Relaxed structures from a DFT study of atomic H adsorbed on Rh(111) precovered with 7.9 CH3 per nm²

They can include metastable forms and reference structures, such as a clean host or a free molecule. Learned potentials proposed many of the starting structures, and made any amorphous part.

A slab (C8H25Rh64), relaxed in rev-vdW-DF2 with the first 32 atoms held:
97
Lattice="10.7803 0 0 -5.3901 9.336 0 0 0 22.5" pbc="T T F"
Rh 0 1.556 6
Rh 2.695 1.556 6
Rh 5.39 1.556 6
Rh 8.085 1.556 6
Rh -1.347 3.89 6
Rh 1.347 3.89 6
Rh 4.043 3.89 6
Rh 6.738 3.89 6
Rh -2.695 6.224 6
Rh 0 6.224 6
Rh 2.695 6.224 6
Rh 5.39 6.224 6
Rh -4.043 8.558 6
Rh -1.348 8.558 6
Rh 1.348 8.558 6
Rh 4.043 8.558 6
Rh 1.347 0.778 8.2
Rh 4.043 0.778 8.2
Rh 6.738 0.778 8.2
Rh 9.433 0.778 8.2
Rh 0 3.112 8.2
Rh 2.695 3.112 8.2
Rh 5.39 3.112 8.2
Rh 8.085 3.112 8.2
Rh -1.347 5.446 8.2
Rh 1.347 5.446 8.2
Rh 4.043 5.446 8.2
Rh 6.738 5.446 8.2
Rh -2.695 7.78 8.2
Rh 0 7.78 8.2
Rh 2.695 7.78 8.2
Rh 5.39 7.78 8.2
Rh -0.008 4.674 10.343
Rh -0.006 0.01 10.364
Rh 8.075 0.005 10.372
Rh 1.338 2.334 10.364
Rh 4.041 2.343 10.358
Rh 6.739 2.336 10.364
Rh 9.424 2.341 10.389
Rh -2.701 4.684 10.393
Rh 2.695 4.671 10.365
Rh 5.392 4.671 10.402
Rh -1.353 7.013 10.4
Rh 1.338 7.018 10.381
Rh 4.049 7.003 10.365
Rh 6.738 6.994 10.383
Rh -2.693 9.331 10.362
Rh -0.007 9.33 10.39
Rh 2.671 1.575 12.488
Rh 5.365 1.573 12.491
Rh -1.321 3.916 12.539
Rh 1.329 3.904 12.544
Rh 2.708 6.233 12.497
Rh -4.061 8.56 12.498
Rh 4.023 8.597 12.494
Rh 0.001 1.525 12.636
Rh 8.046 1.599 12.593
Rh 4.004 3.875 12.629
Rh 6.716 3.898 12.56
Rh 0 6.208 12.561
Rh 5.351 6.251 12.624
Rh -2.732 6.248 12.653
Rh -1.41 8.625 12.679
Rh 1.403 8.577 12.693
H -0.028 7.803 13.449
C 0.13 4.601 14.261
C 7.402 2.538 14.389
H 6.906 3.56 14.486
C 4.872 6.576 14.637
C 0.135 1.212 14.699
C 3.753 3.567 14.685
H -0.778 4.109 14.678
H 1.006 4.068 14.699
H 0.161 5.634 14.676
C -2.732 6.273 14.742
C 1.863 8.498 14.743
C -1.56 9.301 14.674
H 0.583 0.234 14.938
H 2.809 0.274 14.941
H 4.521 0.797 14.882
H 6.705 1.848 14.887
H 3.153 2.674 14.917
H 3.796 6.5 14.854
H 8.323 2.638 14.983
H 5.231 7.56 14.971
H 2.869 8.882 14.967
H 9.907 1.247 15.137
H 0.763 1.999 15.142
H 4.751 3.45 15.135
H 3.263 4.452 15.112
H 7.606 5.346 15.13
H -1.703 6.367 15.108
H -3.32 7.129 15.094
H 1.786 7.457 15.095
H 5.404 5.779 15.174
H -1.271 8.437 15.288
H 1.113 9.109 15.264

A slab (C8H25Rh64), relaxed in rev-vdW-DF2 with the first 32 atoms held:
97
Lattice="10.7803 0 0 -5.3901 9.336 0 0 0 22.5" pbc="T T F"
Rh 0 1.556 6
Rh 2.695 1.556 6
Rh 5.39 1.556 6
Rh 8.085 1.556 6
Rh -1.347 3.89 6
Rh 1.347 3.89 6
Rh 4.043 3.89 6
Rh 6.738 3.89 6
Rh -2.695 6.224 6
Rh 0 6.224 6
Rh 2.695 6.224 6
Rh 5.39 6.224 6
Rh -4.043 8.558 6
Rh -1.348 8.558 6
Rh 1.348 8.558 6
Rh 4.043 8.558 6
Rh 1.347 0.778 8.2
Rh 4.043 0.778 8.2
Rh 6.738 0.778 8.2
Rh 9.433 0.778 8.2
Rh 0 3.112 8.2
Rh 2.695 3.112 8.2
Rh 5.39 3.112 8.2
Rh 8.085 3.112 8.2
Rh -1.347 5.446 8.2
Rh 1.347 5.446 8.2
Rh 4.043 5.446 8.2
Rh 6.738 5.446 8.2
Rh -2.695 7.78 8.2
Rh 0 7.78 8.2
Rh 2.695 7.78 8.2
Rh 5.39 7.78 8.2
Rh -4.045 7.005 10.338
Rh 2.69 0.005 10.393
Rh 8.079 0 10.367
Rh 10.771 0.013 10.368
Rh 1.335 2.33 10.373
Rh 4.046 2.331 10.366
Rh 6.732 2.348 10.375
Rh 9.424 2.343 10.401
Rh 0.003 4.67 10.367
Rh 2.689 4.684 10.371
Rh 5.377 4.674 10.389
Rh 8.075 4.666 10.364
Rh -1.344 7.01 10.381
Rh 1.334 7.01 10.405
Rh 4.019 7 10.37
Rh -0.014 9.329 10.382
Rh 2.683 1.556 12.537
Rh 5.387 1.568 12.547
Rh 8.074 1.57 12.541
Rh -1.362 3.885 12.543
Rh 1.355 3.882 12.527
Rh 4.042 3.905 12.541
Rh -2.743 6.24 12.472
Rh 5.368 6.224 12.535
Rh -4.062 8.57 12.533
Rh 4.033 8.559 12.531
Rh -0.045 6.161 12.614
Rh 1.349 8.555 12.57
Rh -0.037 1.568 12.664
Rh 6.707 3.934 12.651
Rh 2.669 6.234 12.667
Rh -1.439 8.585 12.732
H -0.032 7.73 13.474
C 6.755 0.851 14.225
C 2.716 3.13 14.202
C 5.424 7.769 14.193
C -0.851 5.232 14.37
H -1.336 4.202 14.455
H 5.843 1.367 14.624
H 7.624 1.412 14.646
H 2.73 2.104 14.636
H 1.835 3.642 14.649
H 3.612 3.656 14.615
H 5.421 6.732 14.608
H -4.457 8.272 14.621
H 4.541 8.283 14.637
C 6.678 4.14 14.732
H 1.38 9.177 14.691
C -0.124 1.605 14.751
H -1.583 5.906 14.838
C 2.641 6.334 14.755
C -1.782 8.703 14.804
H 0.037 5.147 15.016
H 6.936 5.166 15.036
H 2.916 0.173 15.084
H 0.742 1.05 15.142
H 9.736 1.127 15.117
H -0.086 2.634 15.133
H 5.686 3.887 15.135
H 3.55 5.852 15.143
H 2.617 7.379 15.099
H 7.424 3.454 15.159
H 1.762 5.819 15.158
H -2.208 7.75 15.151
H -0.821 8.869 15.312

A slab (C8H25Rh64), relaxed in rev-vdW-DF2 with the first 32 atoms held:
97
Lattice="10.7803 0 0 -5.3901 9.336 0 0 0 22.5" pbc="T T F"
Rh 0 1.556 6
Rh 2.695 1.556 6
Rh 5.39 1.556 6
Rh 8.085 1.556 6
Rh -1.347 3.89 6
Rh 1.347 3.89 6
Rh 4.043 3.89 6
Rh 6.738 3.89 6
Rh -2.695 6.224 6
Rh 0 6.224 6
Rh 2.695 6.224 6
Rh 5.39 6.224 6
Rh -4.043 8.558 6
Rh -1.348 8.558 6
Rh 1.348 8.558 6
Rh 4.043 8.558 6
Rh 1.347 0.778 8.2
Rh 4.043 0.778 8.2
Rh 6.738 0.778 8.2
Rh 9.433 0.778 8.2
Rh 0 3.112 8.2
Rh 2.695 3.112 8.2
Rh 5.39 3.112 8.2
Rh 8.085 3.112 8.2
Rh -1.347 5.446 8.2
Rh 1.347 5.446 8.2
Rh 4.043 5.446 8.2
Rh 6.738 5.446 8.2
Rh -2.695 7.78 8.2
Rh 0 7.78 8.2
Rh 2.695 7.78 8.2
Rh 5.39 7.78 8.2
Rh 6.73 2.344 10.346
Rh -0.002 0.01 10.36
Rh 2.694 0.002 10.359
Rh 5.382 0.004 10.4
Rh 8.072 0.001 10.369
Rh -1.345 2.337 10.368
Rh 1.352 2.337 10.401
Rh 4.038 2.347 10.389
Rh -2.702 4.686 10.382
Rh 0.006 4.668 10.361
Rh 2.693 4.664 10.379
Rh 5.382 4.677 10.393
Rh -1.357 7.012 10.381
Rh 1.342 7.014 10.364
Rh 4.048 6.997 10.365
Rh 6.732 6.997 10.381
Rh 5.415 1.598 12.541
Rh 8.069 1.575 12.546
Rh -1.344 3.909 12.497
Rh -0.015 6.237 12.503
Rh 2.695 6.231 12.496
Rh -4.068 8.557 12.491
Rh 4.025 8.575 12.488
Rh -0.028 1.541 12.631
Rh 2.674 1.568 12.553
Rh 1.305 3.923 12.618
Rh 4.008 3.917 12.645
Rh 6.732 3.915 12.554
Rh 5.372 6.262 12.628
Rh -1.417 8.617 12.627
Rh -2.697 6.222 12.657
Rh 1.399 8.549 12.718
H -0.062 7.806 13.476
C 6.841 2.376 14.223
C 3.378 0.178 14.449
H 2.871 1.19 14.507
H 6.86 3.425 14.616
C 0.735 4.322 14.598
C 5.227 6.817 14.644
C -0.202 1.27 14.697
H 5.936 1.893 14.659
H 7.723 1.866 14.677
C 3.937 3.925 14.735
C -2.372 6.069 14.718
H -0.336 4.171 14.812
C 1.797 8.471 14.778
H 1.016 5.339 14.913
H 5.799 7.726 14.884
H -2.709 8.822 14.945
H 10.153 0.291 14.959
H -1.34 6.339 14.981
H 4.181 6.958 14.954
H 2.756 8.944 15.03
H 4.291 0.291 15.052
H 0.802 1.35 15.14
H -0.84 2.065 15.109
H 3.469 3.003 15.105
H 4.956 4 15.132
H 3.354 4.788 15.076
H -2.575 5.044 15.067
H 1.812 7.424 15.115
H 1.317 3.583 15.165
H 5.661 5.965 15.183
H -3.066 6.761 15.209
H 0.982 9 15.295

A slab (C8H25Rh64), relaxed in rev-vdW-DF2 with the first 32 atoms held:
97
Lattice="10.7803 0 0 -5.3901 9.336 0 0 0 22.5" pbc="T T F"
Rh 0 1.556 6
Rh 2.695 1.556 6
Rh 5.39 1.556 6
Rh 8.085 1.556 6
Rh -1.347 3.89 6
Rh 1.347 3.89 6
Rh 4.043 3.89 6
Rh 6.738 3.89 6
Rh -2.695 6.224 6
Rh 0 6.224 6
Rh 2.695 6.224 6
Rh 5.39 6.224 6
Rh -4.043 8.558 6
Rh -1.348 8.558 6
Rh 1.348 8.558 6
Rh 4.043 8.558 6
Rh 1.347 0.778 8.2
Rh 4.043 0.778 8.2
Rh 6.738 0.778 8.2
Rh 9.433 0.778 8.2
Rh 0 3.112 8.2
Rh 2.695 3.112 8.2
Rh 5.39 3.112 8.2
Rh 8.085 3.112 8.2
Rh -1.347 5.446 8.2
Rh 1.347 5.446 8.2
Rh 4.043 5.446 8.2
Rh 6.738 5.446 8.2
Rh -2.695 7.78 8.2
Rh 0 7.78 8.2
Rh 2.695 7.78 8.2
Rh 5.39 7.78 8.2
Rh 0.001 4.675 10.344
Rh -0.006 0.015 10.375
Rh 8.086 0 10.391
Rh -1.348 2.334 10.375
Rh 1.353 2.333 10.396
Rh 4.041 2.343 10.366
Rh 6.743 2.331 10.353
Rh -2.696 4.686 10.368
Rh 2.702 4.67 10.369
Rh 5.395 4.674 10.396
Rh -4.034 7.002 10.374
Rh -1.341 7.011 10.395
Rh 1.344 7.021 10.38
Rh 4.035 7.007 10.376
Rh -2.7 9.333 10.371
Rh -0.001 9.331 10.381
Rh 2.673 1.569 12.543
Rh 5.394 1.582 12.478
Rh -1.331 3.916 12.479
Rh 1.342 3.894 12.528
Rh 6.731 3.907 12.549
Rh 2.701 6.221 12.545
Rh 5.389 6.22 12.542
Rh -4.072 8.555 12.541
Rh 4.03 8.594 12.539
Rh 8.061 1.611 12.586
Rh 4.059 3.89 12.649
Rh -2.676 6.22 12.645
Rh -0.005 6.229 12.568
Rh -1.409 8.624 12.621
Rh -0.011 1.596 12.662
Rh 1.403 8.614 12.718
H -0.043 7.838 13.47
C 1.3 5.351 14.226
C 5.374 7.765 14.215
C 3.545 0.391 14.401
C 7.502 2.683 14.356
H 2.901 1.325 14.482
H 6.963 3.685 14.458
H 1.306 4.31 14.628
H 2.227 5.833 14.619
H 5.36 6.718 14.612
H 4.47 8.263 14.635
C -0.019 1.716 14.746
C 4.149 3.815 14.736
H 0.437 5.863 14.708
C -2.478 6.046 14.722
H -4.528 8.259 14.688
C 1.734 8.735 14.795
H 4.49 0.678 14.886
H 6.86 1.978 14.904
H 8.445 2.846 14.897
H 8 0.011 15.045
H -1.881 5.16 14.988
H -2.376 8.988 15.02
H 9.93 1.11 15.133
H -0.159 2.756 15.08
H 4.885 3.069 15.066
H 3.165 3.536 15.134
H 4.434 4.799 15.139
H -1.982 6.94 15.124
H 0.927 1.335 15.157
H 7.303 5.942 15.169
H 1.867 7.728 15.21
H 0.845 9.191 15.255

A slab (C8H25Rh64), relaxed in rev-vdW-DF2 with the first 32 atoms held:
97
Lattice="10.7803 0 0 -5.3901 9.336 0 0 0 22.5" pbc="T T F"
Rh 0 1.556 6
Rh 2.695 1.556 6
Rh 5.39 1.556 6
Rh 8.085 1.556 6
Rh -1.347 3.89 6
Rh 1.347 3.89 6
Rh 4.043 3.89 6
Rh 6.738 3.89 6
Rh -2.695 6.224 6
Rh 0 6.224 6
Rh 2.695 6.224 6
Rh 5.39 6.224 6
Rh -4.043 8.558 6
Rh -1.348 8.558 6
Rh 1.348 8.558 6
Rh 4.043 8.558 6
Rh 1.347 0.778 8.2
Rh 4.043 0.778 8.2
Rh 6.738 0.778 8.2
Rh 9.433 0.778 8.2
Rh 0 3.112 8.2
Rh 2.695 3.112 8.2
Rh 5.39 3.112 8.2
Rh 8.085 3.112 8.2
Rh -1.347 5.446 8.2
Rh 1.347 5.446 8.2
Rh 4.043 5.446 8.2
Rh 6.738 5.446 8.2
Rh -2.695 7.78 8.2
Rh 0 7.78 8.2
Rh 2.695 7.78 8.2
Rh 5.39 7.78 8.2
Rh 5.379 0.005 10.367
Rh 8.079 0.001 10.37
Rh 1.349 2.335 10.387
Rh 4.016 2.328 10.38
Rh 6.734 2.328 10.37
Rh 9.426 2.33 10.364
Rh 0.004 4.669 10.387
Rh 2.687 4.659 10.393
Rh 5.38 4.664 10.353
Rh 8.08 4.671 10.374
Rh -4.043 7.007 10.392
Rh -1.364 7.003 10.38
Rh 1.347 6.997 10.368
Rh 4.03 6.993 10.36
Rh -5.384 9.332 10.362
Rh -2.703 9.332 10.406
Rh -0.014 1.551 12.502
Rh 5.381 1.565 12.542
Rh -1.375 3.879 12.493
Rh 4.006 3.894 12.548
Rh 6.729 3.878 12.526
Rh 0.006 6.216 12.539
Rh 5.367 6.218 12.495
Rh 1.342 8.567 12.532
Rh 4.009 8.555 12.489
Rh 8.107 1.534 12.648
Rh 1.297 3.891 12.639
Rh 2.717 6.218 12.636
Rh -1.338 8.579 12.562
Rh 2.658 1.55 12.663
Rh -2.71 6.144 12.686
Rh -4.136 8.565 12.68
H -2.728 7.773 13.425
C 5.43 3.16 14.192
C 0.093 7.881 14.237
H 5.375 2.132 14.626
H 6.329 3.638 14.647
H 4.544 3.715 14.594
H 0.063 6.837 14.624
C 8.227 1.478 14.73
C 0.711 3.86 14.656
C -2.669 5.711 14.745
C 2.989 6.392 14.703
C -4.743 8.343 14.688
H 1.007 8.348 14.674
H -0.773 8.412 14.691
C 2.711 1.454 14.751
H 0.194 2.927 14.925
H 0.075 4.71 14.942
H 5.535 7.382 14.87
H -2.221 4.73 14.965
H 3.824 5.763 15.049
H 3.201 7.436 14.981
H 5.371 9.161 14.995
H 3.331 0.61 15.085
H 9.024 0.796 15.06
H 7.27 1.131 15.146
H 1.692 1.323 15.127
H 3.125 2.387 15.147
H 8.443 2.489 15.108
H 7.082 5.733 15.129
H 1.665 3.918 15.198
H 2.063 6.062 15.19
H -2.083 6.491 15.253
H -3.822 8.38 15.284

A slab (C8H24Rh64), relaxed in rev-vdW-DF2 with the first 32 atoms held:
96
Lattice="10.7803 0 0 -5.3901 9.336 0 0 0 22.5" pbc="T T F"
Rh 0 1.556 6
Rh 2.695 1.556 6
Rh 5.39 1.556 6
Rh 8.085 1.556 6
Rh -1.347 3.89 6
Rh 1.347 3.89 6
Rh 4.043 3.89 6
Rh 6.738 3.89 6
Rh -2.695 6.224 6
Rh 0 6.224 6
Rh 2.695 6.224 6
Rh 5.39 6.224 6
Rh -4.043 8.558 6
Rh -1.348 8.558 6
Rh 1.348 8.558 6
Rh 4.043 8.558 6
Rh 1.347 0.778 8.2
Rh 4.043 0.778 8.2
Rh 6.738 0.778 8.2
Rh 9.433 0.778 8.2
Rh 0 3.112 8.2
Rh 2.695 3.112 8.2
Rh 5.39 3.112 8.2
Rh 8.085 3.112 8.2
Rh -1.347 5.446 8.2
Rh 1.347 5.446 8.2
Rh 4.043 5.446 8.2
Rh 6.738 5.446 8.2
Rh -2.695 7.78 8.2
Rh 0 7.78 8.2
Rh 2.695 7.78 8.2
Rh 5.39 7.78 8.2
Rh -0.003 0.013 10.372
Rh 2.687 0.005 10.394
Rh 8.086 0 10.364
Rh 1.335 2.331 10.372
Rh 4.043 2.334 10.364
Rh 6.735 2.347 10.372
Rh 9.424 2.339 10.395
Rh 0.001 4.668 10.364
Rh 2.692 4.681 10.373
Rh 5.382 4.673 10.394
Rh 8.073 4.665 10.372
Rh -4.042 7.002 10.364
Rh -1.351 7.015 10.373
Rh 1.339 7.007 10.394
Rh 4.03 6.999 10.372
Rh -0.013 9.333 10.372
Rh 2.681 1.554 12.542
Rh 5.39 1.556 12.532
Rh 8.08 1.569 12.542
Rh -1.362 3.888 12.542
Rh 1.347 3.89 12.533
Rh 4.038 3.904 12.542
Rh -2.695 6.224 12.533
Rh -0.005 6.238 12.541
Rh 5.376 6.222 12.542
Rh -4.048 8.572 12.542
Rh 1.333 8.556 12.542
Rh 4.043 8.558 12.533
Rh -0.043 1.581 12.662
Rh 6.695 3.915 12.662
Rh 2.652 6.249 12.662
Rh -1.391 8.583 12.662
C 6.741 0.776 14.196
C 2.698 3.111 14.196
C -1.347 5.446 14.197
C 5.393 7.779 14.197
H 5.852 1.291 14.633
H 7.633 1.295 14.624
H 2.694 2.079 14.624
H 1.808 3.624 14.633
H 3.589 3.631 14.624
H -1.352 4.414 14.624
H -2.236 5.959 14.633
H -0.455 5.965 14.625
H 5.388 6.747 14.625
H -4.496 8.299 14.625
H 4.503 8.292 14.634
H 1.346 9.08 14.624
C -0.161 1.649 14.748
C 6.577 3.982 14.748
C 2.533 6.317 14.748
C -1.508 8.652 14.747
H 3.88 0.352 15.116
H 0.728 1.139 15.15
H 9.719 1.136 15.116
H -0.172 2.685 15.116
H 5.676 3.471 15.116
H 7.464 3.47 15.149
H 6.568 5.018 15.117
H 1.632 5.806 15.116
H 3.421 5.805 15.149
H 2.525 7.353 15.116
H -2.411 8.145 15.116
H -0.623 8.135 15.149
